Relaxed point defects in Ga2TeSe (R3m)

Each is one defect in a periodic cell, named by the atoms that it adds and removes. Nearby atoms may have rearranged, and its site needn't be the most stable one. Unless it was free, the lattice is the bulk crystal's, which may come from another functional.

One interstitial Te atom (Ga24Se12Te13, charge +2), loosely relaxed in r2SCAN+rVV10:
49
Lattice="-7.8436 2.2642 -8.2458 -1.9609 -7.9249 -8.2458 -9.8045 1.1321 8.2458" pbc="T T T"
Ga -9.841 -5.84 -14.331
Se -9.839 -3.361 -13.616
Te -9.865 -4.56 -11.172
Te -5.973 -5.703 -9.597
Te -11.67 -2.419 -9.481
Te -7.799 -2.292 -9.399
Te -9.761 -5.739 -8.635
Ga -4.017 -4.53 -8.333
Ga -15.68 -4.556 -8.231
Ga -13.68 -1.196 -8.212
Ga -9.8 -1.16 -8.168
Ga -11.96 -4.506 -7.928
Ga -7.572 -4.445 -7.946
Ga -4.148 -4.446 -5.905
Ga -15.7 -4.53 -5.773
Ga -13.665 -1.174 -5.737
Ga -9.826 -1.204 -5.727
Ga -5.909 -1.102 -5.721
Ga -11.881 -4.518 -5.528
Ga -7.746 -4.518 -5.548
Se -9.762 1.105 -4.781
Se -15.68 -2.259 -4.701
Se -3.978 -2.291 -4.679
Se -5.975 1.209 -4.732
Se -9.797 -5.694 -4.649
Se -7.844 -2.221 -4.584
Se -13.651 1.074 -4.634
Se -13.845 -5.719 -4.545
Se -5.805 -5.71 -4.543
Se -11.763 -2.241 -4.53
Te -2.052 -1.235 -1.368
Te -15.614 2.243 -1.402
Te -7.784 -4.565 -1.323
Te -11.78 -4.515 -1.301
Te -13.728 -1.099 -1.287
Te -9.788 -1.09 -1.324
Te -5.873 -1.186 -1.242
Te -11.71 2.216 -1.229
Ga -9.75 -3.384 -0.081
Ga -3.908 -0.004 0.038
Ga -11.756 -0.05 0.083
Ga -15.645 0.073 0.057
Ga -7.854 -0.363 0.236
Ga -9.645 -3.285 2.342
Ga -11.788 -0.02 2.529
Ga -3.908 0.007 2.488
Ga -7.841 -0.092 2.65
Se -9.849 -1.191 3.664
Ga -9.821 1.038 8.013

One interstitial Te atom (Ga24Se12Te13, charge +4), relaxed in r2SCAN+rVV10:
49
Lattice="-7.8436 2.2642 -8.2458 -1.9609 -7.9249 -8.2458 -9.8045 1.1321 8.2458" pbc="T T T"
Ga -9.786 -5.639 -14.045
Se -9.858 -3.379 -12.942
Te -9.833 -5.717 -9.656
Te -5.897 -5.685 -9.675
Te -7.896 -2.243 -9.665
Te -11.787 -2.284 -9.244
Ga -7.871 -4.53 -8.41
Ga -15.692 -4.695 -8.177
Ga -11.743 -4.721 -8.176
Ga -19.544 -4.494 -8.235
Ga -9.67 -1.043 -8.203
Ga -13.72 -1.2 -7.788
Ga -3.829 -4.561 -6.008
Ga -7.927 -4.544 -5.996
Ga -5.897 -1.04 -6
Ga -15.707 -4.533 -5.72
Ga -11.726 -4.513 -5.72
Ga -9.921 -1.075 -5.744
Ga -13.762 -1.17 -5.421
Se -5.885 -5.592 -4.905
Se -7.828 -2.261 -4.903
Se -3.942 -2.276 -4.924
Se -13.696 -5.659 -4.695
Se -9.742 -5.632 -4.7
Se -5.898 1.083 -4.7
Se -9.805 1.151 -4.689
Se -15.788 -2.322 -4.565
Se -11.709 -2.301 -4.564
Se -13.737 1.179 -4.575
Te -5.852 -3.394 -3
Te -11.695 -4.554 -1.397
Te -13.717 -1.132 -1.407
Te -15.677 2.315 -1.391
Te -9.798 -1.155 -1.341
Te -1.933 -1.086 -1.284
Te -11.764 2.23 -1.29
Te -7.799 -4.515 -1.014
Te -5.827 -1.203 -0.925
Ga -13.701 -3.42 -0.179
Ga -15.7 0.014 -0.167
Ga -11.795 -0.066 -0.023
Ga -9.931 -3.326 0.078
Ga -7.97 0.039 0.06
Ga -3.776 0.145 0.065
Ga -11.636 0.053 2.435
Ga -9.821 -3.387 2.528
Ga -3.959 -0.104 2.53
Ga -7.833 0.012 2.51
Se -9.78 -1.112 3.598

One interstitial Te atom (Ga24Se12Te13, charge -2), loosely relaxed in r2SCAN+rVV10:
49
Lattice="-7.8436 2.2642 -8.2458 -1.9609 -7.9249 -8.2458 -9.8045 1.1321 8.2458" pbc="T T T"
Ga -9.828 -5.739 -14.02
Se -9.931 -3.543 -12.946
Te -9.863 -5.583 -9.59
Te -5.989 -5.685 -9.38
Te -7.95 -2.375 -9.387
Te -11.885 -2.296 -9.4
Ga -15.786 -4.555 -8.17
Ga -6.029 -1.113 -8.16
Ga -7.928 2.191 -8.186
Ga -11.802 -4.587 -8.11
Ga -4.009 -4.553 -8.109
Ga -9.895 -1.169 -8.132
Ga -7.957 -4.685 -7.974
Ga -15.687 -4.504 -5.761
Ga -5.995 -1.071 -5.751
Ga -11.722 -4.58 -5.692
Ga -3.997 -4.534 -5.695
Ga -9.89 -1.157 -5.708
Ga -13.796 -0.966 -5.708
Ga -7.898 -4.427 -5.568
Se -13.76 -5.678 -4.708
Se -11.896 -2.284 -4.729
Se -15.74 -2.24 -4.725
Se -4.111 -2.239 -4.723
Se -5.875 1.171 -4.655
Se -5.91 -5.644 -4.567
Se -7.896 -2.127 -4.569
Se -9.727 1.058 -4.604
Se -9.809 -5.438 -4.422
Se -13.545 1.095 -4.407
Te -10.146 -1.305 -1.622
Te -5.86 -1.166 -1.41
Te -15.76 2.247 -1.306
Te -11.906 -4.595 -1.224
Te -13.878 -1.162 -1.184
Te -11.813 2.222 -1.169
Te -7.941 -4.497 -1.15
Te -2.139 -1.14 -1.131
Ga -8.089 -0.129 -0.6
Ga -9.967 -3.341 0.097
Ga -5.986 -3.309 0.119
Ga -11.811 -0.102 0.08
Ga -4.148 0.028 0.253
Se -8.635 -0.519 1.624
Ga -6.641 0.734 2.12
Ga -11.756 -0.078 2.528
Ga -9.95 -3.356 2.558
Ga -3.882 -0.045 2.665
Te -10.406 -1.454 4.247

One interstitial Te atom (Ga24Se12Te13, charge -4), loosely relaxed in r2SCAN+rVV10:
49
Lattice="-7.8436 2.2642 -8.2458 -1.9609 -7.9249 -8.2458 -9.8045 1.1321 8.2458" pbc="T T T"
Ga -9.846 -5.811 -14.036
Se -9.987 -3.574 -12.997
Te -9.857 -5.445 -9.883
Te -11.858 -2.208 -9.526
Te -5.984 -5.721 -9.383
Te -7.887 -2.331 -9.435
Ga -15.761 -4.535 -8.184
Ga -11.69 -4.498 -8.243
Ga -9.881 -1.17 -8.157
Ga -5.988 -1.06 -8.203
Ga -7.81 2.243 -8.202
Ga -8.038 -4.652 -8.132
Ga -4.016 -4.581 -8.126
Ga -13.735 -0.988 -8.052
Ga -15.72 -4.556 -5.769
Ga -11.728 -4.494 -5.805
Ga -6.045 -1.074 -5.792
Ga -4.041 -4.586 -5.725
Ga -7.989 -4.425 -5.681
Ga -9.951 -1.105 -5.725
Ga -13.953 -0.799 -5.628
Se -13.741 -5.655 -4.77
Se -4.153 -2.235 -4.783
Se -15.758 -2.379 -4.657
Se -11.839 -2.345 -4.721
Se -7.953 -2.18 -4.67
Se -9.736 1.074 -4.734
Se -5.869 1.123 -4.656
Se -6.051 -5.559 -4.616
Se -9.914 -5.546 -4.553
Se -13.024 0.755 -4.048
Te -9.923 -1.145 -1.363
Te -15.693 2.27 -1.398
Te -5.901 -1.091 -1.336
Te -11.853 -4.529 -1.242
Te -11.767 2.272 -1.165
Te -7.89 -4.462 -1.11
Te -13.804 -1.161 -1.14
Te -2.062 -1.094 -1.116
Ga -7.947 0.201 -0.212
Ga -11.77 -0.037 0.12
Ga -9.896 -3.318 0.182
Ga -4.022 -0.043 0.306
Se -8.027 -1.548 1.985
Ga -7.171 0.73 2.002
Ga -9.892 -3.361 2.633
Ga -11.822 -0.067 2.562
Ga -4.856 0.214 2.57
Te -10.567 -1.472 4.31

One interstitial Te atom (Ga24Se12Te13, charge +1, atomic moments summing to 0.6 μB), loosely relaxed in r2SCAN+rVV10:
49
Lattice="-7.8436 2.2642 -8.2458 -1.9609 -7.9249 -8.2458 -9.8045 1.1321 8.2458" pbc="T T T"
Ga -9.817 -5.852 -14.275
Se -9.831 -3.363 -13.586
Te -9.839 -4.613 -11.151
Te -5.978 -5.705 -9.609
Te -11.742 -2.361 -9.481
Te -7.812 -2.294 -9.459
Te -9.774 -5.719 -8.603
Ga -4.021 -4.531 -8.333
Ga -15.682 -4.557 -8.227
Ga -13.7 -1.164 -8.166
Ga -9.809 -1.182 -8.176
Ga -7.564 -4.423 -7.964
Ga -11.981 -4.46 -7.934
Ga -4.138 -4.455 -5.913
Ga -15.695 -4.538 -5.784
Ga -5.884 -1.133 -5.766
Ga -9.824 -1.209 -5.749
Ga -13.694 -1.15 -5.716
Ga -7.737 -4.496 -5.565
Ga -11.875 -4.501 -5.536
Se -9.778 1.09 -4.774
Se -9.794 -5.679 -4.662
Se -15.691 -2.272 -4.679
Se -3.961 -2.304 -4.678
Se -5.923 1.142 -4.738
Se -13.829 -5.721 -4.559
Se -5.807 -5.709 -4.556
Se -7.834 -2.212 -4.586
Se -13.656 1.104 -4.608
Se -11.764 -2.23 -4.526
Te -15.624 2.234 -1.39
Te -7.783 -4.563 -1.315
Te -11.775 -4.531 -1.285
Te -5.882 -1.17 -1.26
Te -2.037 -1.226 -1.341
Te -13.721 -1.113 -1.318
Te -9.794 -1.095 -1.323
Te -11.708 2.223 -1.231
Ga -9.748 -3.389 -0.07
Ga -15.653 0.035 0.04
Ga -3.919 0 0.038
Ga -11.767 -0.048 0.076
Ga -7.85 -0.355 0.228
Ga -9.641 -3.297 2.346
Ga -11.785 -0.026 2.514
Ga -3.913 0.006 2.476
Ga -7.837 -0.087 2.636
Se -9.843 -1.187 3.651
Ga -9.809 1.034 8.067

One interstitial Te atom (Ga24Se12Te13, charge +3, atomic moments summing to 0.6 μB), relaxed in r2SCAN+rVV10:
49
Lattice="-7.8436 2.2642 -8.2458 -1.9609 -7.9249 -8.2458 -9.8045 1.1321 8.2458" pbc="T T T"
Ga -9.81 -5.633 -14.05
Se -9.873 -3.372 -12.939
Te -5.911 -5.676 -9.653
Te -7.906 -2.24 -9.662
Te -9.829 -5.744 -9.634
Te -11.748 -2.357 -9.201
Ga -7.887 -4.519 -8.389
Ga -19.567 -4.513 -8.243
Ga -9.706 -1.041 -8.211
Ga -15.689 -4.706 -8.148
Ga -11.719 -4.745 -8.119
Ga -13.691 -1.243 -7.805
Ga -7.939 -4.491 -5.977
Ga -3.827 -4.519 -6.007
Ga -5.911 -1.027 -6.017
Ga -9.922 -1.031 -5.785
Ga -15.708 -4.549 -5.707
Ga -11.726 -4.548 -5.685
Ga -13.748 -1.173 -5.439
Se -3.925 -2.221 -4.976
Se -5.887 -5.557 -4.922
Se -7.872 -2.189 -4.94
Se -13.709 -5.675 -4.664
Se -9.718 -5.637 -4.67
Se -5.922 1.091 -4.703
Se -9.821 1.18 -4.67
Se -15.782 -2.321 -4.567
Se -11.693 -2.3 -4.583
Se -13.728 1.181 -4.583
Te -5.851 -3.411 -3.031
Te -11.702 -4.554 -1.382
Te -13.705 -1.123 -1.412
Te -15.673 2.309 -1.382
Te -9.773 -1.174 -1.345
Te -1.949 -1.092 -1.32
Te -11.742 2.249 -1.282
Te -7.813 -4.557 -0.957
Te -5.82 -1.254 -0.964
Ga -13.702 -3.409 -0.174
Ga -15.701 0.008 -0.176
Ga -11.76 -0.052 -0.047
Ga -3.796 0.119 0.048
Ga -9.918 -3.347 0.095
Ga -7.939 0.006 0.065
Ga -11.64 0.068 2.401
Ga -9.83 -3.385 2.537
Ga -3.957 -0.081 2.512
Ga -7.829 0.015 2.515
Se -9.788 -1.104 3.59

One interstitial Se atom (Ga24Se13Te12, charge +2), loosely relaxed in r2SCAN+rVV10:
49
Lattice="-7.8436 2.2642 -8.2458 -1.9609 -7.9249 -8.2458 -9.8045 1.1321 8.2458" pbc="T T T"
Ga -9.9 -5.712 -13.952
Se -9.847 -3.374 -12.974
Te -6.053 -5.759 -9.708
Te -7.984 -2.358 -9.674
Te -9.864 -5.689 -9.637
Te -11.777 -2.286 -9.46
Ga -11.74 -4.58 -8.205
Ga -7.924 -4.587 -8.249
Ga -15.62 -4.49 -8.184
Ga -13.774 -1.16 -8.207
Ga -9.787 -1.115 -8.209
Ga -7.91 2.243 -8.096
Se -5.189 -3.057 -7.068
Ga -11.732 -4.586 -5.791
Ga -7.905 -4.576 -5.797
Ga -15.623 -4.515 -5.772
Ga -13.755 -1.143 -5.795
Ga -9.808 -1.128 -5.785
Ga -4.049 -4.351 -5.162
Ga -5.788 -1.34 -5.203
Se -11.76 -2.301 -4.764
Se -5.862 1.069 -4.77
Se -13.749 1.159 -4.768
Se -13.702 -5.667 -4.678
Se -15.704 -2.277 -4.653
Se -9.826 -5.681 -4.617
Se -5.99 -5.717 -4.599
Se -7.922 -2.351 -4.605
Se -9.861 1.089 -4.622
Se -3.73 -2.142 -4.106
Te -13.465 -0.957 -1.979
Te -7.878 -4.535 -1.314
Te -1.912 -1.122 -1.27
Te -11.761 2.261 -1.26
Te -11.751 -4.552 -1.178
Te -9.818 -1.135 -1.245
Te -5.912 -1.143 -1.231
Te -15.692 2.294 -1.136
Ga -13.871 -3.186 -0.756
Ga -15.568 -0.212 -0.692
Ga -11.87 -0.05 0.006
Ga -7.875 0.049 0.029
Ga -3.895 -0.013 0.017
Ga -9.768 -3.37 0.073
Ga -3.913 -0.016 2.447
Ga -7.872 0.056 2.444
Ga -9.784 -3.361 2.485
Ga -11.822 -0.021 2.508
Se -9.807 -1.108 3.55

One interstitial Se atom (Ga24Se13Te12, charge -2), loosely relaxed in r2SCAN+rVV10:
49
Lattice="-7.8436 2.2642 -8.2458 -1.9609 -7.9249 -8.2458 -9.8045 1.1321 8.2458" pbc="T T T"
Ga -9.708 -5.604 -13.81
Se -9.758 -3.38 -12.818
Te -7.925 -2.328 -9.65
Te -9.761 -5.685 -9.432
Te -11.746 -2.318 -9.39
Te -5.793 -5.603 -9.326
Ga -15.688 -4.606 -8.072
Ga -11.733 -4.589 -8.106
Ga -7.82 -4.462 -8.108
Ga -13.694 -1.126 -8.132
Ga -9.701 -1.144 -8.079
Ga -7.727 2.119 -7.967
Se -5.117 -1.699 -6.626
Ga -7.115 -0.451 -6.147
Ga -11.764 -4.609 -5.701
Ga -7.856 -4.393 -5.671
Ga -9.853 -1.178 -5.658
Ga -13.739 -1.135 -5.716
Ga -15.756 -4.62 -5.639
Ga -3.804 -4.313 -5.612
Se -5.841 -5.57 -4.679
Se -11.849 -2.334 -4.67
Se -13.722 -5.733 -4.638
Se -9.763 -5.697 -4.64
Se -15.65 -2.29 -4.623
Se -13.653 1.145 -4.613
Se -9.808 1.143 -4.604
Se -8.101 -2.326 -4.4
Se -5.884 1.252 -4.399
Se -3.385 -2.505 -4.073
Te -13.422 -1.306 -1.595
Te -5.791 -1.149 -1.255
Te -15.638 2.316 -1.335
Te -7.786 -4.596 -1.164
Te -11.697 -4.641 -1.128
Te -9.728 -1.172 -1.148
Te -1.879 -1.122 -1.098
Te -11.755 2.166 -1.105
Ga -15.507 -0.155 -0.584
Ga -9.757 -3.454 0.141
Ga -7.741 -0.033 0.101
Ga -3.886 0.008 0.147
Ga -13.577 -3.309 0.183
Ga -11.8 -0.151 0.185
Ga -7.74 -0.011 2.513
Ga -9.768 -3.418 2.573
Ga -11.794 -0.167 2.649
Ga -3.87 0.056 2.566
Se -9.623 -1.145 3.6

One interstitial Se atom (Ga24Se13Te12, charge -4), loosely relaxed in r2SCAN+rVV10:
49
Lattice="-7.8436 2.2642 -8.2458 -1.9609 -7.9249 -8.2458 -9.8045 1.1321 8.2458" pbc="T T T"
Ga -9.766 -5.623 -13.973
Se -9.822 -3.321 -13.012
Te -6.054 -5.736 -9.358
Te -11.813 -2.428 -9.382
Te -9.916 -5.886 -9.302
Te -7.963 -2.381 -9.295
Ga -13.746 -1.133 -8.166
Ga -15.699 -4.618 -8.058
Ga -4.082 -4.483 -8.087
Ga -5.854 -1.273 -8.127
Ga -9.935 -1.145 -8.122
Ga -7.922 2.208 -8.132
Ga -8.034 -4.698 -7.967
Ga -11.783 -4.743 -7.9
Ga -13.818 -1.044 -5.751
Ga -15.601 -4.542 -5.653
Ga -5.781 -1.244 -5.685
Ga -9.904 -1.048 -5.713
Ga -4.09 -4.447 -5.639
Ga -8.011 -4.537 -5.544
Ga -11.797 -4.418 -5.501
Se -15.806 -2.228 -4.787
Se -11.881 -2.096 -4.653
Se -7.92 -2.135 -4.748
Se -5.856 1.106 -4.688
Se -6.008 -5.79 -4.638
Se -9.767 1.203 -4.649
Se -13.731 -5.46 -4.424
Se -13.524 0.992 -4.446
Se -4.509 -2.599 -4.17
Se -9.9 -5.128 -4.128
Te -9.831 -1.334 -1.805
Te -14.047 -1.341 -1.6
Te -5.974 -1.197 -1.285
Te -2.038 -1.172 -1.247
Te -11.772 2.27 -1.219
Te -7.895 -4.596 -1.11
Te -11.883 -4.533 -1.077
Te -15.714 2.195 -1.131
Ga -11.869 -0.27 -0.674
Ga -9.856 -3.204 0.046
Ga -4.069 -0.12 0.114
Ga -8.159 -0.398 0.308
Se -12.205 -0.768 1.573
Ga -10.274 0.618 2.159
Ga -9.826 -3.033 2.482
Ga -3.981 -0.084 2.541
Ga -7.539 0.333 2.692
Se -9.44 -1.144 3.926

One interstitial Se atom (Ga24Se13Te12, charge -1, atomic moments summing to 0.6 μB), loosely relaxed in r2SCAN+rVV10:
49
Lattice="-7.8436 2.2642 -8.2458 -1.9609 -7.9249 -8.2458 -9.8045 1.1321 8.2458" pbc="T T T"
Ga -9.745 -5.673 -13.861
Se -9.766 -3.431 -12.89
Te -7.945 -2.336 -9.686
Te -9.777 -5.686 -9.424
Te -11.751 -2.324 -9.376
Te -5.81 -5.618 -9.347
Ga -15.718 -4.622 -8.08
Ga -11.746 -4.596 -8.094
Ga -7.824 -4.461 -8.131
Ga -9.727 -1.155 -8.132
Ga -13.701 -1.132 -8.116
Ga -7.739 2.146 -8.039
Se -5.098 -1.574 -6.711
Ga -11.762 -4.604 -5.695
Ga -7.83 -4.428 -5.691
Ga -13.728 -1.135 -5.702
Ga -9.827 -1.143 -5.694
Ga -6.899 -0.536 -5.689
Ga -15.731 -4.635 -5.637
Ga -3.809 -4.349 -5.631
Se -5.836 -5.583 -4.668
Se -11.795 -2.309 -4.687
Se -13.715 -5.742 -4.624
Se -9.752 -5.676 -4.644
Se -15.636 -2.312 -4.613
Se -13.658 1.14 -4.598
Se -9.819 1.138 -4.6
Se -8.087 -2.327 -4.374
Se -5.893 1.312 -4.305
Se -3.418 -2.516 -4.132
Te -13.447 -1.293 -1.598
Te -15.656 2.359 -1.402
Te -7.783 -4.6 -1.158
Te -9.734 -1.169 -1.151
Te -5.806 -1.156 -1.232
Te -11.708 -4.609 -1.1
Te -1.894 -1.125 -1.133
Te -11.764 2.173 -1.099
Ga -15.554 -0.102 -0.677
Ga -9.736 -3.441 0.146
Ga -7.756 -0.029 0.115
Ga -3.888 0.003 0.142
Ga -13.624 -3.298 0.166
Ga -11.798 -0.14 0.178
Ga -7.745 -0.016 2.529
Ga -9.747 -3.428 2.571
Ga -11.768 -0.175 2.645
Ga -3.892 0.052 2.56
Se -9.629 -1.161 3.619

Ga in place of one Te atom (Ga25Se12Te11, charge +1), relaxed in r2SCAN+rVV10:
48
Lattice="-7.8436 2.2642 -8.2458 -1.9609 -7.9249 -8.2458 -9.8045 1.1321 8.2458" pbc="T T T"
Ga -9.792 -5.616 -14.194
Se -9.813 -3.429 -12.972
Te -7.954 -2.378 -9.521
Te -11.723 -2.331 -9.491
Te -6.18 -5.613 -9.421
Ga -15.59 -4.547 -8.233
Ga -4.055 -4.506 -8.217
Ga -13.738 -1.183 -8.186
Ga -5.947 -1.219 -8.24
Ga -9.808 -1.062 -8.247
Ga -8.464 -4.694 -8.142
Ga -11.241 -4.629 -8.108
Ga -15.626 -4.498 -5.799
Ga -3.978 -4.525 -5.776
Ga -5.918 -1.204 -5.806
Ga -13.718 -1.11 -5.754
Ga -9.797 -1.149 -5.817
Ga -7.957 -4.552 -5.727
Ga -11.697 -4.542 -5.69
Se -5.904 1.137 -4.814
Se -9.764 1.167 -4.8
Se -13.717 -5.654 -4.677
Se -5.929 -5.643 -4.677
Se -15.683 -2.255 -4.688
Se -7.876 -2.261 -4.665
Se -3.951 -2.276 -4.661
Se -11.749 -2.225 -4.678
Se -13.691 1.14 -4.638
Se -9.822 -5.647 -4.403
Ga -7.903 1.58 -2.565
Te -1.978 -1.084 -1.359
Te -7.852 -4.527 -1.293
Te -11.832 -4.442 -1.329
Te -13.72 -1.11 -1.296
Te -15.621 2.213 -1.297
Te -5.935 -1.051 -1.207
Te -9.693 -0.999 -1.181
Te -11.483 2.306 -1.168
Ga -11.727 -6.752 -0.112
Ga -9.82 -3.404 0.04
Ga -3.896 0.036 0.039
Ga -11.781 0.013 0.07
Ga -7.797 0.113 0.277
Ga -9.802 -3.382 2.484
Ga -11.79 -0.005 2.502
Ga -3.964 0.056 2.464
Ga -7.85 0.094 2.723
Se -9.824 -1.149 3.621

Ga in place of one Te atom (Ga25Se12Te11, charge -1), relaxed in r2SCAN+rVV10:
48
Lattice="-7.8436 2.2642 -8.2458 -1.9609 -7.9249 -8.2458 -9.8045 1.1321 8.2458" pbc="T T T"
Ga -9.812 -5.662 -14.039
Se -9.796 -3.421 -12.919
Te -5.841 -5.655 -9.574
Te -11.76 -2.264 -9.599
Te -7.821 -2.22 -9.564
Ga -9.806 -5.665 -8.795
Ga -11.791 -4.521 -8.292
Ga -7.818 -4.508 -8.321
Ga -3.91 -4.551 -8.214
Ga -15.678 -4.539 -8.208
Ga -9.817 -1.176 -8.229
Ga -13.667 -1.107 -8.238
Ga -5.898 -1.102 -8.209
Ga -7.861 2.258 -8.216
Ga -11.842 -4.481 -5.856
Ga -7.783 -4.485 -5.881
Ga -3.926 -4.56 -5.781
Ga -15.679 -4.54 -5.776
Ga -13.683 -1.106 -5.801
Ga -9.813 -1.148 -5.788
Ga -5.908 -1.112 -5.779
Se -9.803 -5.669 -4.845
Se -13.749 -5.684 -4.669
Se -5.871 -5.674 -4.682
Se -15.663 -2.253 -4.728
Se -3.925 -2.27 -4.734
Se -11.76 -2.239 -4.66
Se -7.845 -2.239 -4.681
Se -13.709 1.131 -4.685
Se -9.809 1.133 -4.711
Se -5.896 1.154 -4.675
Te -5.866 -1.148 -1.36
Te -11.752 -4.548 -1.29
Te -9.829 -1.175 -1.329
Te -1.982 -1.147 -1.256
Te -15.693 2.292 -1.286
Te -11.795 2.266 -1.329
Te -7.827 -4.519 -1.239
Te -13.731 -1.131 -1.246
Ga -7.843 -0.034 -0.093
Ga -9.816 -3.395 0.04
Ga -11.734 0.021 0.007
Ga -3.967 0.021 0.005
Ga -7.843 -0.078 2.35
Ga -11.761 0.004 2.441
Ga -3.937 0.01 2.446
Ga -9.813 -3.385 2.468
Se -9.824 -1.139 3.553

Ga in place of one Te atom (Ga25Se12Te11, charge -3), loosely relaxed in r2SCAN+rVV10:
48
Lattice="-7.8436 2.2642 -8.2458 -1.9609 -7.9249 -8.2458 -9.8045 1.1321 8.2458" pbc="T T T"
Ga -9.807 -5.673 -14.006
Se -9.8 -3.404 -12.939
Ga -9.877 -5.698 -10.158
Te -5.937 -5.646 -9.47
Te -11.78 -2.308 -9.469
Te -7.859 -2.328 -9.468
Ga -8.362 -4.824 -8.381
Ga -11.303 -4.764 -8.316
Ga -3.969 -4.553 -8.198
Ga -15.678 -4.535 -8.176
Ga -9.817 -1.163 -8.221
Ga -5.934 -1.166 -8.189
Ga -13.691 -1.106 -8.181
Ga -7.852 2.252 -8.191
Ga -11.721 -4.557 -5.881
Ga -7.926 -4.584 -5.925
Ga -3.951 -4.551 -5.777
Ga -15.687 -4.539 -5.754
Ga -5.919 -1.155 -5.763
Ga -13.692 -1.117 -5.757
Ga -9.809 -1.141 -5.788
Se -13.744 -5.68 -4.684
Se -5.886 -5.686 -4.703
Se -15.677 -2.261 -4.67
Se -11.751 -2.258 -4.672
Se -7.861 -2.278 -4.69
Se -3.947 -2.289 -4.682
Se -13.699 1.125 -4.667
Se -9.802 1.128 -4.691
Se -5.89 1.123 -4.664
Se -9.816 -5.689 -4.603
Te -1.965 -1.134 -1.254
Te -11.764 -4.527 -1.235
Te -7.834 -4.521 -1.223
Te -13.73 -1.132 -1.232
Te -9.763 -1.104 -1.208
Te -5.933 -1.126 -1.238
Te -15.685 2.25 -1.243
Te -11.719 2.301 -1.165
Ga -7.835 0.512 -0.079
Ga -11.746 0.009 0.049
Ga -3.964 0.002 0.018
Ga -9.799 -3.355 0.059
Ga -7.849 0.02 2.362
Ga -9.801 -3.373 2.484
Ga -11.784 -0.013 2.477
Ga -3.936 -0.009 2.451
Se -9.839 -1.139 3.588

Ga in place of one Te atom (Ga25Se12Te11, charge -2, atomic moments summing to 0.6 μB), loosely relaxed in r2SCAN+rVV10:
48
Lattice="-7.8436 2.2642 -8.2458 -1.9609 -7.9249 -8.2458 -9.8045 1.1321 8.2458" pbc="T T T"
Ga -9.815 -5.669 -14.041
Se -9.786 -3.4 -12.961
Ga -9.813 -5.622 -10.211
Te -5.894 -5.652 -9.484
Te -7.856 -2.371 -9.476
Te -11.735 -2.398 -9.448
Ga -11.41 -4.923 -8.253
Ga -8.242 -4.847 -8.341
Ga -15.696 -4.521 -8.194
Ga -3.949 -4.536 -8.189
Ga -9.796 -1.185 -8.214
Ga -5.928 -1.191 -8.188
Ga -13.705 -1.122 -8.223
Ga -7.872 2.244 -8.225
Ga -7.89 -4.564 -5.882
Ga -11.729 -4.579 -5.824
Ga -15.684 -4.525 -5.77
Ga -3.945 -4.537 -5.768
Ga -5.91 -1.166 -5.76
Ga -13.698 -1.117 -5.792
Ga -9.799 -1.142 -5.785
Se -13.754 -5.675 -4.672
Se -5.869 -5.686 -4.686
Se -15.669 -2.25 -4.69
Se -11.759 -2.272 -4.7
Se -7.855 -2.273 -4.675
Se -3.941 -2.286 -4.656
Se -13.724 1.138 -4.704
Se -9.801 1.128 -4.696
Se -5.891 1.129 -4.7
Se -9.796 -5.648 -4.545
Te -7.845 -4.516 -1.271
Te -1.986 -1.177 -1.283
Te -13.742 -1.143 -1.262
Te -15.698 2.226 -1.25
Te -11.762 -4.515 -1.248
Te -9.772 -1.053 -1.216
Te -5.972 -1.04 -1.211
Te -11.766 2.274 -1.206
Ga -9.787 -3.339 0.039
Ga -3.936 0.002 0.022
Ga -7.937 0.542 0.032
Ga -11.794 -0.003 0.051
Ga -9.786 -3.37 2.467
Ga -11.795 -0.005 2.484
Ga -3.926 0.002 2.452
Ga -7.856 0.091 2.456
Se -9.821 -1.125 3.574

Ga in place of one Se atom (Ga25Se11Te12, charge +1), loosely relaxed in r2SCAN+rVV10:
48
Lattice="-7.8436 2.2642 -8.2458 -1.9609 -7.9249 -8.2458 -9.8045 1.1321 8.2458" pbc="T T T"
Ga -9.821 -5.674 -14.067
Se -9.773 -3.419 -12.955
Te -9.81 -5.567 -9.456
Te -5.925 -5.635 -9.494
Te -11.766 -2.283 -9.449
Te -7.852 -2.311 -9.429
Ga -15.712 -4.512 -8.248
Ga -13.726 -1.102 -8.206
Ga -9.808 -1.113 -8.178
Ga -11.809 -4.535 -8.077
Ga -7.838 -4.553 -8.019
Ga -15.767 -4.528 -5.814
Ga -3.851 -4.537 -5.829
Ga -13.736 -1.188 -5.776
Ga -9.801 -1.136 -5.755
Ga -5.867 -1.071 -5.829
Ga -11.897 -4.684 -5.611
Ga -7.724 -4.584 -5.541
Se -13.921 -5.714 -4.659
Se -5.696 -5.695 -4.664
Se -15.694 -2.279 -4.692
Se -11.778 -2.264 -4.667
Se -3.937 -2.288 -4.728
Se -7.775 -2.197 -4.702
Se -9.795 1.132 -4.682
Se -5.925 1.148 -4.701
Se -13.741 1.155 -4.7
Ga -9.803 -5.284 -4.331
Te -15.7 2.323 -1.391
Te -11.755 -4.528 -1.346
Te -7.844 -4.505 -1.306
Te -13.743 -1.112 -1.333
Te -9.832 -1.125 -1.315
Te -5.87 -1.113 -1.287
Te -1.981 -1.149 -1.322
Te -11.761 2.288 -1.271
Ga -7.865 0.058 -0.094
Ga -13.733 -3.366 -0.016
Ga -9.815 -3.389 0.004
Ga -15.685 0.045 -0.022
Ga -11.795 0.01 0.009
Ga -3.902 0.018 0.027
Ga -0.023 0.001 -0.019
Ga -7.88 -0.406 2.297
Ga -9.811 -3.474 2.433
Ga -11.82 -0.014 2.447
Ga -3.88 0.005 2.458
Se -9.823 -1.191 3.543
